Relaxed point defects in Ta12MoO33 (C2)

Each is one defect in a periodic cell, named by the atoms that it adds and removes. Nearby atoms may have rearranged, and its site needn't be the most stable one. Unless it was free, the lattice is the bulk crystal's, which may come from another functional.

F in place of one O atom (FMo3O98Ta36, charge -1), loosely relaxed in r2SCAN:
138
Lattice="0 11.4631 0 -11.1903 5.7315 -0.0007 1.3843 5.7315 14.8557" pbc="T T T"
O -3.447 1.9 0.137
O -3.334 5.74 0.129
O -9.723 13.749 0.126
O -9.51 5.448 0.22
O -9.753 9.508 0.211
O -3.651 9.545 0.179
Ta -3.4 3.802 0.646
Ta -3.344 7.648 0.668
Ta -3.471 11.44 0.68
O -5.167 7.595 1.215
O -5.279 11.527 1.196
O -5.154 3.828 1.251
O -0.129 1.537 1.383
O -0.225 5.765 1.422
O -7.146 5.728 1.518
O -7.189 9.547 1.496
O -7.235 13.38 1.511
O -0.213 9.861 1.608
Ta -6.922 7.632 2.008
Ta -7.018 11.457 2.038
Ta -6.972 15.289 2.028
O -2.575 3.812 2.293
O -2.612 7.664 2.348
O -2.67 11.453 2.339
O -8.875 7.626 2.612
O -8.935 11.472 2.574
O -8.872 15.303 2.632
Ta -10.633 7.624 3.112
O 0.104 3.806 3.328
O 0.102 7.664 3.405
Ta -10.58 11.487 3.414
Ta -10.529 15.314 3.454
O 0.166 11.49 3.622
O -6.346 7.656 3.712
O -6.388 11.452 3.722
O -6.348 15.277 3.718
O -1.512 5.734 3.999
O -1.518 13.373 3.965
O -1.512 9.567 4.051
Ta -2.014 3.819 4.234
Ta -1.999 7.656 4.312
Ta -2.021 11.469 4.265
O -3.749 11.469 4.849
O -3.732 15.288 4.838
O -3.733 7.647 4.888
F -10.022 7.707 5.112
O -10 11.456 5.159
O -9.964 15.221 5.219
O -5.634 5.733 5.467
O -5.633 9.554 5.485
O -5.625 13.377 5.469
Ta -5.605 7.644 5.649
Ta -5.586 15.286 5.648
Ta -5.591 11.466 5.651
O -1.181 3.807 5.952
O -1.183 7.629 6.022
O -1.267 11.482 6.023
O -7.522 7.638 6.261
O -7.482 11.478 6.278
O -7.458 15.282 6.346
Ta -9.163 11.464 6.998
Ta -9.159 15.282 7.021
O -9.682 9.546 7.1
O -9.689 17.204 7.084
Ta -9.156 19.106 7.091
O -9.675 13.367 7.172
O -4.96 7.634 7.443
O -4.901 11.467 7.425
O -4.901 15.288 7.424
O -0.105 13.365 7.649
O -0.115 5.724 7.726
O -0.122 9.562 7.713
Ta -0.649 3.823 7.809
Ta -0.645 11.461 7.832
Ta -0.613 7.645 7.917
O -2.347 7.637 8.524
O -2.345 15.294 8.498
O -2.322 11.467 8.561
O -8.538 11.444 8.807
O -8.576 19.09 8.849
O -8.631 15.314 8.881
Ta -4.213 7.642 9.198
Ta -4.213 11.464 9.205
Ta -4.217 15.285 9.203
O -4.181 9.552 9.372
O -4.167 13.376 9.373
O -4.181 17.195 9.387
O 0.163 15.183 9.607
O 0.149 7.684 9.712
O 0.201 11.487 9.67
O -6.071 7.647 10.017
O -6.06 11.481 9.988
O -6.078 15.28 9.998
Ta -7.791 11.473 10.573
Ta -7.797 15.281 10.602
Ta -7.769 19.12 10.658
O -8.28 9.556 10.801
O -8.279 13.376 10.846
O -8.288 17.207 10.854
O -3.472 7.652 11.139
O -3.425 11.457 11.134
O -3.47 15.269 11.137
O -9.953 11.463 11.182
Ta 0.768 11.489 11.422
Ta 0.719 15.321 11.375
Ta 0.744 7.641 11.529
O -9.906 15.283 11.491
O -9.897 19.131 11.454
O -0.94 15.315 12.197
O -0.947 7.636 12.263
O -0.876 11.465 12.261
O -7.129 11.441 12.499
O -7.228 15.286 12.545
O -7.189 19.123 12.539
Ta -2.864 7.632 12.834
Ta -2.79 11.469 12.819
Ta -2.835 15.279 12.825
O -9.613 21.363 13.235
O -2.569 13.381 13.335
O -2.677 17.186 13.336
O -2.627 9.553 13.36
O -9.675 12.95 13.352
O -9.583 17.228 13.411
O -4.657 15.278 13.606
O -4.638 19.063 13.646
O -4.533 11.53 13.663
Ta -6.343 11.444 14.165
Ta -6.413 15.263 14.195
Ta -6.427 19.11 14.232
O -0.059 9.508 14.631
O -0.312 16.936 14.625
O -6.151 9.552 14.684
O -6.38 13.361 14.716
O -0.082 13.745 14.714
O -6.468 17.196 14.729
Mo 1.381 10.502 14.844
Mo -9.804 11.785 14.779
Mo -9.806 20.513 14.847

F in place of one O atom (FMo6O197Ta72, charge +1), loosely relaxed in r2SCAN:
276
Lattice="11.1903 -9.5526 0.0007 1.3843 -1.9105 14.8557 -11.1903 -13.3736 -0.0007" pbc="T T T"
Mo 0 -18.146 -0.001
Mo 0 -14.333 0.002
Mo 0.002 -10.511 0.002
Mo -0.002 -6.692 0.001
Mo -0.001 -2.868 0.001
O -3.425 -17.204 0.139
O -3.423 -13.382 0.14
O 7.765 -11.468 0.138
O -3.427 -9.564 0.144
O 7.773 -7.651 0.132
O -3.432 -5.74 0.144
O 1.462 -19.114 0.218
O 1.471 -15.288 0.214
O -9.739 -13.375 0.191
O 1.473 -11.462 0.21
O 1.472 -7.642 0.207
O 1.472 -3.82 0.209
Ta -3.431 -19.122 0.663
Ta -3.427 -15.302 0.666
Ta 7.758 -13.39 0.666
Ta -3.409 -11.482 0.663
Ta 7.74 -9.569 0.658
Ta -3.428 -7.658 0.67
O -5.207 -15.282 1.213
O 5.983 -13.371 1.217
O -5.199 -11.471 1.219
O 5.981 -9.554 1.224
O -5.208 -7.654 1.219
O 5.988 -5.74 1.218
O -0.232 -20.992 1.443
O -0.219 -17.195 1.464
O 4.005 -15.285 1.51
O -7.201 -13.381 1.507
O -0.216 -13.365 1.455
O 4.002 -11.465 1.504
O -7.194 -9.562 1.52
O -0.216 -9.546 1.455
O 4.002 -7.648 1.503
O -0.215 -5.725 1.455
O 4.005 -3.829 1.503
O -0.213 -1.891 1.451
Ta 4.196 -17.189 2.049
Ta -6.996 -15.297 2.04
Ta 4.19 -13.373 2.043
Ta -6.963 -11.477 2.034
Ta 4.175 -9.557 2.043
Ta 4.189 -5.74 2.04
O -2.606 -19.106 2.309
O -2.619 -15.285 2.316
O -2.62 -11.462 2.32
O 8.595 -9.535 2.29
O -2.62 -7.636 2.318
O -2.617 -3.811 2.312
O 2.284 -17.183 2.593
O -8.908 -15.289 2.586
O 2.281 -13.363 2.592
O -8.915 -11.461 2.63
O 2.274 -9.551 2.592
O 2.282 -5.734 2.591
Ta 0.562 -20.988 3.252
O 0.126 -22.895 3.427
O 0.128 -19.1 3.434
Ta 0.643 -17.153 3.449
O 0.103 -15.262 3.422
Ta 0.638 -13.341 3.447
O 0.092 -11.446 3.425
Ta 0.631 -9.531 3.45
O 0.097 -7.628 3.423
Ta 0.638 -5.714 3.444
O 0.105 -3.806 3.416
Ta 0.641 -1.9 3.442
O 4.814 -17.189 3.732
O -6.377 -15.288 3.723
O 4.812 -13.373 3.726
O -6.383 -11.476 3.727
O 4.804 -9.555 3.724
O 4.812 -5.734 3.723
O -1.515 -21.001 3.989
O -1.513 -17.185 4.002
O -1.522 -13.36 4.008
O 9.676 -11.444 3.994
O -1.525 -9.542 4.008
O -1.518 -5.717 4.004
Ta 9.148 -9.543 4.237
Ta -2.028 -3.809 4.247
Ta -2.037 -19.086 4.254
Ta -2.027 -15.268 4.253
Ta -2.039 -11.45 4.262
Ta -2.028 -7.629 4.255
O -3.751 -19.088 4.844
O -3.746 -15.268 4.847
O 7.445 -13.365 4.844
O 7.435 -9.547 4.828
O -3.747 -7.638 4.848
O -3.761 -11.454 4.86
F 1.149 -21.003 5.164
O 1.217 -17.185 5.186
O 1.218 -13.361 5.186
O 1.215 -9.541 5.187
O 1.217 -5.718 5.184
O 1.217 -1.895 5.18
O -5.632 -17.191 5.48
O 5.561 -15.28 5.485
O -5.645 -13.369 5.491
O 5.561 -11.459 5.479
O -5.647 -9.55 5.485
O 5.563 -7.638 5.476
Ta 5.597 -17.189 5.665
Ta -5.596 -15.282 5.659
Ta 5.593 -13.369 5.658
Ta -5.617 -11.458 5.672
Ta 5.582 -9.55 5.657
Ta 5.583 -5.729 5.661
O -1.207 -19.109 5.978
O -1.206 -15.283 5.985
O -1.215 -11.455 5.989
O 9.979 -9.529 5.963
O -1.211 -7.631 5.988
O -1.207 -3.804 5.98
O 3.716 -17.18 6.336
O -7.476 -15.289 6.331
O 3.716 -13.364 6.333
O -7.534 -11.458 6.281
O 3.711 -9.547 6.332
O 3.712 -5.73 6.332
Ta 2.032 -17.186 7.04
Ta -9.162 -15.279 7.034
Ta 2.029 -13.366 7.037
Ta 2.023 -9.546 7.038
Ta 2.023 -5.726 7.037
O 1.503 -19.111 7.119
O 1.505 -15.28 7.15
O -9.69 -13.354 7.112
O 1.497 -7.635 7.149
O 1.503 -3.81 7.147
Ta 2.047 -21.009 7.157
O 1.496 -11.456 7.151
O 6.284 -17.196 7.436
O -4.907 -15.282 7.431
O 6.284 -13.37 7.43
O 6.283 -9.55 7.424
O 6.282 -5.73 7.429
O -4.96 -11.459 7.454
O -0.102 -21.009 7.684
O -0.123 -17.194 7.71
O -0.126 -13.368 7.711
O 11.063 -11.448 7.701
O -0.128 -9.546 7.712
O -0.127 -5.721 7.71
Ta -0.655 -19.095 7.817
Ta -0.649 -15.276 7.822
Ta -0.651 -11.457 7.824
Ta 10.527 -9.549 7.795
Ta -0.652 -7.635 7.824
Ta -0.654 -3.814 7.817
O -2.338 -19.104 8.523
O -2.337 -15.277 8.525
O 8.851 -13.369 8.523
O -2.347 -11.459 8.52
O 8.848 -9.543 8.511
O -2.339 -7.64 8.53
O 2.634 -21.013 8.899
O 2.585 -17.211 8.876
O -8.609 -15.254 8.872
O 2.585 -13.367 8.874
O 2.582 -9.544 8.874
O 2.584 -5.722 8.873
Ta -4.22 -19.104 9.201
Ta -4.213 -15.283 9.201
Ta 6.973 -13.369 9.201
Ta -4.21 -11.46 9.208
Ta 6.968 -9.55 9.198
Ta -4.213 -7.637 9.207
O -4.18 -17.193 9.38
O 7.008 -15.281 9.381
O -4.186 -13.371 9.382
O 7.012 -11.459 9.378
O -4.186 -9.551 9.385
O 7.009 -7.639 9.379
O 0.163 -22.903 9.641
O 0.17 -19.12 9.663
O 0.161 -15.284 9.672
O 0.15 -11.459 9.677
O 0.156 -7.635 9.675
O 0.157 -3.807 9.669
O 5.124 -17.186 10.017
O -6.067 -15.287 10.015
O 5.124 -13.364 10.013
O 5.121 -9.548 10.009
O 5.121 -5.73 10.012
O -6.054 -11.46 10.064
Ta 3.407 -17.185 10.612
Ta -7.785 -15.28 10.606
Ta 3.405 -13.362 10.606
Ta 3.402 -9.543 10.606
Ta 3.402 -5.725 10.606
Ta 3.438 -21.008 10.695
O 2.904 -19.104 10.865
O 2.898 -15.278 10.851
O -8.291 -13.362 10.859
O 2.892 -11.454 10.853
O 2.892 -7.633 10.855
O 2.894 -3.81 10.852
O -3.432 -19.105 11.133
O -3.429 -15.283 11.135
O 7.759 -13.373 11.133
O -3.434 -11.464 11.142
O 7.762 -9.551 11.129
O -3.435 -7.642 11.139
Ta 0.732 -22.908 11.377
O 1.285 -21.009 11.439
Ta 0.74 -19.088 11.408
O 1.277 -17.188 11.431
Ta 0.748 -15.266 11.409
O 1.278 -13.364 11.436
Ta 0.742 -11.445 11.413
O 1.276 -9.542 11.437
Ta 0.738 -7.624 11.414
O 1.274 -5.719 11.435
Ta 0.738 -3.804 11.407
O 1.273 -1.895 11.431
O -0.901 -19.108 12.261
O -0.895 -15.287 12.267
O 10.288 -13.375 12.267
O -0.9 -11.467 12.273
O 10.293 -9.554 12.254
O -0.904 -7.646 12.271
O 3.998 -17.2 12.548
O -7.191 -15.274 12.547
O 3.998 -13.373 12.542
O 3.999 -9.552 12.541
O 3.997 -5.728 12.542
O 3.997 -21.018 12.585
Ta -2.812 -19.11 12.817
Ta -2.796 -15.29 12.814
Ta 8.379 -13.38 12.816
Ta -2.802 -11.47 12.823
Ta 8.378 -9.556 12.813
Ta -2.811 -7.649 12.823
O 1.615 -22.933 13.377
O -2.618 -21.022 13.353
O 1.603 -19.097 13.397
O -2.62 -17.201 13.353
O 1.599 -15.281 13.401
O 8.566 -15.29 13.355
O -2.618 -13.381 13.356
O 1.598 -11.457 13.403
O 8.57 -11.467 13.353
O -2.626 -9.561 13.358
O 1.595 -7.635 13.403
O 1.596 -3.813 13.401
O -4.602 -19.109 13.642
O 6.586 -17.203 13.649
O -4.595 -15.283 13.642
O 6.589 -13.374 13.642
O 6.591 -9.557 13.639
O -4.601 -11.479 13.658
Ta 4.811 -17.208 14.197
Ta -6.361 -15.305 14.187
Ta 4.812 -13.389 14.19
Ta -6.36 -11.479 14.237
Ta 4.811 -9.57 14.188
Ta 4.81 -5.751 14.189
O -0.078 -21.022 14.645
O -0.088 -13.378 14.65
O 11.111 -11.467 14.613
O 4.811 -19.114 14.734
O -6.381 -17.201 14.715
O -0.087 -17.2 14.652
O 4.81 -15.292 14.718
O -6.388 -13.388 14.743
O 4.81 -11.47 14.717
O -0.092 -9.555 14.652
O 4.812 -7.651 14.716
O -0.089 -5.732 14.65
Mo 1.379 -23.893 14.811

F in place of one O atom (FMo3O98Ta36, charge +1), relaxed in HSE06:
138
Lattice="0 11.4631 0 -11.1903 5.7315 -0.0007 1.3843 5.7315 14.8557" pbc="T T T"
Mo -11.182 14.325 0.003
O -3.431 1.903 0.14
O -9.743 5.738 0.146
O -3.429 5.725 0.139
O -3.432 9.547 0.141
O -9.73 9.556 0.157
O -9.715 13.388 0.179
Ta -3.439 3.805 0.67
Ta -3.425 7.626 0.659
Ta -3.456 11.448 0.669
O -5.204 3.823 1.229
O -5.202 7.637 1.223
O -5.208 11.455 1.236
O -0.191 1.918 1.444
O -0.168 9.558 1.448
O -7.204 5.733 1.509
O -0.174 5.708 1.459
O -7.2 9.543 1.514
O -7.184 13.369 1.511
Ta -6.972 7.639 2.032
Ta -7.012 11.451 2.056
Ta -7 15.288 2.051
O -2.624 3.812 2.314
O -2.639 7.641 2.316
O -2.614 11.475 2.301
O -8.92 7.643 2.644
O -8.908 11.469 2.618
O -8.903 15.276 2.616
Ta -10.628 7.66 3.261
O 0.122 3.813 3.448
O 0.101 7.652 3.431
O 0.124 11.487 3.442
Ta -10.553 11.491 3.461
Ta -10.547 15.291 3.458
O -6.384 7.641 3.717
O -6.378 11.455 3.725
O -6.372 15.291 3.723
O -1.521 5.736 4.001
O -1.521 9.562 3.996
O -1.514 13.38 3.992
Ta -2.05 7.65 4.243
Ta -2.042 11.465 4.247
Ta -2.042 3.832 4.254
O -3.75 11.459 4.836
O -3.749 15.297 4.847
O -3.757 7.647 4.856
F -10.026 7.642 5.161
O -9.973 11.464 5.188
O -9.972 15.29 5.187
O -5.644 5.735 5.494
O -5.643 9.553 5.493
O -5.627 13.375 5.482
Ta -5.622 7.644 5.672
Ta -5.601 11.465 5.668
Ta -5.602 15.285 5.669
O -1.22 3.813 5.981
O -1.218 7.647 5.969
O -1.222 11.478 5.976
O -7.533 7.646 6.293
O -7.479 11.474 6.336
O -7.48 15.277 6.336
Ta -9.159 11.466 7.043
Ta -9.16 15.285 7.043
O -9.684 9.543 7.126
O -9.684 17.21 7.125
O -9.686 13.376 7.15
Ta -9.137 19.107 7.17
O -4.956 7.642 7.447
O -4.899 11.464 7.429
O -4.902 15.283 7.431
O -0.127 5.731 7.696
O -0.127 9.558 7.695
O -0.097 13.376 7.684
Ta -0.653 3.827 7.81
Ta -0.659 7.644 7.791
Ta -0.654 11.462 7.804
O -2.343 7.643 8.498
O -2.328 11.468 8.519
O -2.329 15.281 8.521
O -8.593 11.445 8.869
O -8.594 15.307 8.869
O -8.539 19.108 8.897
Ta -4.208 7.642 9.196
Ta -4.209 11.464 9.198
Ta -4.21 15.283 9.199
O -4.173 9.552 9.371
O -4.172 13.373 9.377
O -4.174 17.195 9.373
O 0.147 7.644 9.644
O 0.175 11.478 9.651
O 0.173 15.271 9.654
O -6.065 11.466 10.006
O -6.066 15.282 10.004
O -6.053 7.646 10.053
Ta -7.775 11.465 10.605
Ta -7.775 15.286 10.604
Ta -7.738 19.109 10.704
O -8.293 13.376 10.837
O -8.279 9.551 10.864
O -8.278 17.203 10.862
O -3.427 7.641 11.139
O -3.429 11.457 11.139
O -3.437 15.284 11.142
Ta 0.741 7.653 11.361
O -9.911 11.466 11.406
Ta 0.751 11.476 11.385
O -9.909 15.287 11.409
Ta 0.744 15.293 11.39
O -9.896 19.109 11.414
O -0.89 7.639 12.236
O -0.894 11.463 12.23
O -0.9 15.281 12.232
O -7.164 11.465 12.539
O -7.165 15.282 12.535
O -7.162 19.105 12.579
Ta -2.787 7.638 12.809
Ta -2.785 11.457 12.806
Ta -2.799 15.279 12.812
O -2.607 9.547 13.351
O -9.607 13.344 13.372
O -2.605 13.368 13.35
O -9.63 17.192 13.396
O -2.612 17.19 13.355
O -9.63 20.997 13.4
O -4.586 11.465 13.633
O -4.595 15.275 13.64
O -4.587 19.103 13.644
Ta -6.344 11.451 14.179
Ta -6.363 15.269 14.184
Ta -6.335 19.092 14.233
O -0.073 9.556 14.68
O -6.375 13.366 14.724
O -0.075 13.38 14.7
O -6.361 17.185 14.729
O -0.07 17.204 14.651
O -6.357 21.017 14.726
Mo 1.384 10.51 14.848
Mo -9.808 12.405 14.806

F in place of one O atom (FMo3O98Ta36, charge -1), loosely relaxed in HSE06:
138
Lattice="0 11.4631 0 -11.1903 5.7315 -0.0007 1.3843 5.7315 14.8557" pbc="T T T"
O -3.479 1.908 0.144
O -3.355 5.755 0.137
O -9.744 13.743 0.093
O -9.479 5.513 0.213
O -9.752 9.523 0.161
O -3.636 9.553 0.174
Ta -3.422 3.814 0.651
Ta -3.4 7.656 0.698
Ta -3.498 11.455 0.695
O -5.169 3.835 1.25
O -5.195 7.618 1.231
O -5.305 11.504 1.194
O -0.094 1.538 1.373
O -0.189 5.746 1.414
O -7.141 5.736 1.536
O -7.215 9.553 1.5
O -7.239 13.385 1.502
O -0.165 9.872 1.561
Ta -6.963 7.642 2.031
Ta -7.035 11.464 2.044
Ta -6.985 15.299 2.034
O -2.607 3.818 2.299
O -2.641 7.66 2.35
O -2.717 11.455 2.355
O -8.883 7.626 2.632
O -8.943 11.471 2.597
O -8.878 15.294 2.654
Ta -10.661 7.611 3.078
O 0.086 3.799 3.34
O 0.096 7.664 3.415
Ta -10.589 11.473 3.427
Ta -10.54 15.31 3.463
O 0.13 11.479 3.598
O -6.351 7.665 3.717
O -6.386 11.46 3.717
O -6.346 15.273 3.712
O -1.51 5.731 4.003
O -1.516 9.562 4.04
O -1.536 13.367 3.967
Ta -2.022 3.812 4.233
Ta -1.994 7.65 4.345
Ta -2.027 11.462 4.268
O -3.735 15.284 4.839
O -3.737 7.643 4.888
O -3.744 11.46 4.871
F -10.011 7.664 5.126
O -9.996 11.446 5.157
O -9.971 15.253 5.217
O -5.64 5.731 5.479
O -5.64 9.553 5.504
O -5.631 13.375 5.489
Ta -5.6 7.642 5.652
Ta -5.594 11.464 5.655
Ta -5.587 15.284 5.651
O -1.205 3.8 5.955
O -1.207 7.633 6.035
O -1.259 11.473 6.02
O -7.514 7.634 6.277
O -7.489 11.469 6.282
O -7.469 15.28 6.333
Ta -9.164 11.457 7.002
Ta -9.158 15.278 7.023
O -9.687 9.539 7.101
O -9.686 17.197 7.113
Ta -9.152 19.101 7.089
O -9.673 13.363 7.158
O -4.943 7.633 7.441
O -4.904 11.47 7.425
O -4.904 15.291 7.424
O -0.114 5.717 7.704
O -0.115 9.555 7.72
O -0.104 13.363 7.661
Ta -0.65 3.819 7.798
Ta -0.643 11.456 7.825
Ta -0.592 7.638 7.965
O -2.333 7.636 8.543
O -2.317 11.465 8.549
O -2.339 15.287 8.496
O -8.532 11.439 8.803
O -8.563 19.101 8.844
O -8.599 15.3 8.87
Ta -4.204 7.643 9.193
Ta -4.211 11.465 9.2
Ta -4.213 15.286 9.198
O -4.175 9.554 9.35
O -4.168 13.377 9.356
O -4.172 17.195 9.371
O 0.156 15.209 9.609
O 0.171 7.641 9.71
O 0.196 11.481 9.672
O -6.067 7.643 10.017
O -6.061 11.469 9.974
O -6.07 15.287 9.997
Ta -7.785 11.469 10.565
Ta -7.786 15.279 10.595
Ta -7.759 19.117 10.656
O -8.274 9.552 10.815
O -8.258 13.373 10.841
O -8.29 17.208 10.848
O -3.471 7.662 11.144
O -3.428 11.465 11.136
O -3.464 15.274 11.139
O -9.921 11.452 11.179
Ta 0.771 11.485 11.408
Ta 0.724 15.322 11.358
O -9.89 15.28 11.471
O -9.893 19.138 11.451
Ta 0.783 7.636 11.572
O -0.942 7.652 12.228
O -0.874 11.466 12.237
O -0.93 15.321 12.185
O -7.095 11.446 12.491
O -7.195 15.29 12.534
O -7.174 19.12 12.538
Ta -2.824 7.643 12.817
Ta -2.782 11.481 12.813
Ta -2.823 15.29 12.818
O -9.71 12.931 13.326
O -2.577 13.389 13.329
O -2.672 17.2 13.325
O -9.659 21.404 13.282
O -2.609 9.56 13.359
O -9.626 17.212 13.415
O -4.643 15.3 13.606
O -4.624 19.081 13.627
O -4.516 11.504 13.663
Ta -6.325 11.46 14.153
Ta -6.394 15.274 14.186
Ta -6.372 19.117 14.213
O -0.063 9.522 14.668
O -6.172 9.557 14.691
O -6.347 13.37 14.705
O -0.076 13.735 14.735
O -0.335 16.994 14.67
O -6.455 17.21 14.724
Mo 1.378 10.494 14.841
Mo -9.799 11.693 14.76
Mo 1.378 14.719 14.842

F in place of one O atom (FMo3O98Ta36, atomic moments summing to 0.9 μB), loosely relaxed in HSE06:
138
Lattice="0 11.4631 0 -11.1903 5.7315 -0.0007 1.3843 5.7315 14.8557" pbc="T T T"
Mo -11.189 14.38 0.003
O -3.488 1.916 0.144
O -3.415 5.73 0.139
O -3.461 9.543 0.144
O -9.635 5.752 0.161
O -9.727 9.522 0.156
O -9.736 13.428 0.177
Ta -3.442 3.807 0.67
Ta -3.425 7.63 0.676
Ta -3.426 11.451 0.666
O -5.202 3.84 1.243
O -5.198 7.635 1.228
O -5.216 11.463 1.222
O -0.173 5.679 1.444
O -0.176 1.85 1.481
O -7.186 5.736 1.521
O -7.198 9.546 1.511
O -0.174 9.613 1.451
O -7.192 13.374 1.508
Ta -6.975 7.64 2.037
Ta -6.987 11.454 2.042
Ta -7 15.293 2.047
O -2.62 3.81 2.314
O -2.64 7.646 2.331
O -2.629 11.47 2.32
O -8.904 11.47 2.608
O -8.906 15.285 2.614
O -8.896 7.644 2.661
Ta -10.635 7.661 3.22
O 0.098 7.652 3.413
Ta -10.547 11.487 3.446
O 0.117 3.822 3.455
O 0.124 11.475 3.485
Ta -10.547 15.3 3.462
O -6.356 7.648 3.715
O -6.372 11.458 3.723
O -6.378 15.285 3.725
O -1.517 5.738 4.002
O -1.515 9.559 4.005
O -1.521 13.38 4.005
Ta -2.032 3.833 4.251
Ta -2.029 7.648 4.277
Ta -2.029 11.467 4.257
O -3.744 11.46 4.844
O -3.746 15.3 4.842
O -3.743 7.646 4.88
F -10.036 7.637 5.172
O -9.969 11.479 5.179
O -9.964 15.266 5.191
O -5.64 5.735 5.492
O -5.637 9.554 5.499
O -5.622 13.376 5.483
Ta -5.614 7.644 5.666
Ta -5.594 11.466 5.662
Ta -5.596 15.286 5.663
O -1.227 3.817 5.984
O -1.201 7.645 5.99
O -1.231 11.469 5.994
O -7.53 7.644 6.279
O -7.476 11.474 6.326
O -7.474 15.278 6.335
Ta -9.159 11.464 7.026
Ta -9.157 15.283 7.038
O -9.686 9.543 7.115
O -9.684 17.205 7.121
Ta -9.142 19.106 7.14
O -9.676 13.374 7.16
O -4.895 11.469 7.426
O -4.9 15.285 7.428
O -4.966 7.64 7.452
O -0.122 5.726 7.701
O -0.12 9.558 7.707
O -0.1 13.374 7.679
Ta -0.652 3.825 7.808
Ta -0.639 7.642 7.844
Ta -0.65 11.461 7.815
O -2.344 7.642 8.506
O -2.326 11.469 8.531
O -2.33 15.284 8.521
O -8.584 11.432 8.85
O -8.587 15.316 8.862
O -8.543 19.106 8.877
Ta -4.211 7.643 9.198
Ta -4.211 11.465 9.2
Ta -4.211 15.285 9.2
O -4.172 9.553 9.364
O -4.174 13.375 9.371
O -4.171 17.196 9.372
O 0.167 15.247 9.647
O 0.157 7.636 9.66
O 0.174 11.491 9.657
O -6.068 11.465 9.989
O -6.066 15.288 10.002
O -6.057 7.645 10.052
Ta -7.782 11.466 10.588
Ta -7.78 15.288 10.599
Ta -7.75 19.109 10.686
O -8.28 13.376 10.815
O -8.283 9.548 10.854
O -8.281 17.206 10.861
O -3.448 7.649 11.141
O -3.441 11.462 11.141
O -3.439 15.278 11.139
Ta 0.747 7.658 11.423
O -9.914 11.453 11.358
Ta 0.742 11.478 11.396
O -9.908 15.296 11.391
Ta 0.739 15.297 11.383
O -9.896 19.111 11.431
O -0.92 7.646 12.223
O -0.902 11.462 12.232
O -0.905 15.29 12.226
O -7.148 11.458 12.515
O -7.17 15.284 12.53
O -7.181 19.111 12.573
Ta -2.804 7.64 12.812
Ta -2.812 11.463 12.819
Ta -2.806 15.282 12.814
O -9.623 13.302 13.291
O -2.637 17.193 13.339
O -2.616 9.552 13.354
O -2.603 13.373 13.35
O -9.637 17.164 13.404
O -9.639 21.054 13.396
O -4.582 11.471 13.648
O -4.602 15.29 13.626
O -4.61 19.101 13.629
Ta -6.374 11.455 14.179
Ta -6.367 15.269 14.182
Ta -6.349 19.095 14.228
O -0.189 17.229 14.637
O -0.083 9.521 14.681
O -6.331 13.378 14.714
O -0.066 13.418 14.706
O -6.382 17.189 14.728
O -6.334 21.013 14.724
Mo 1.381 10.463 14.844
Mo -9.806 12.316 14.778
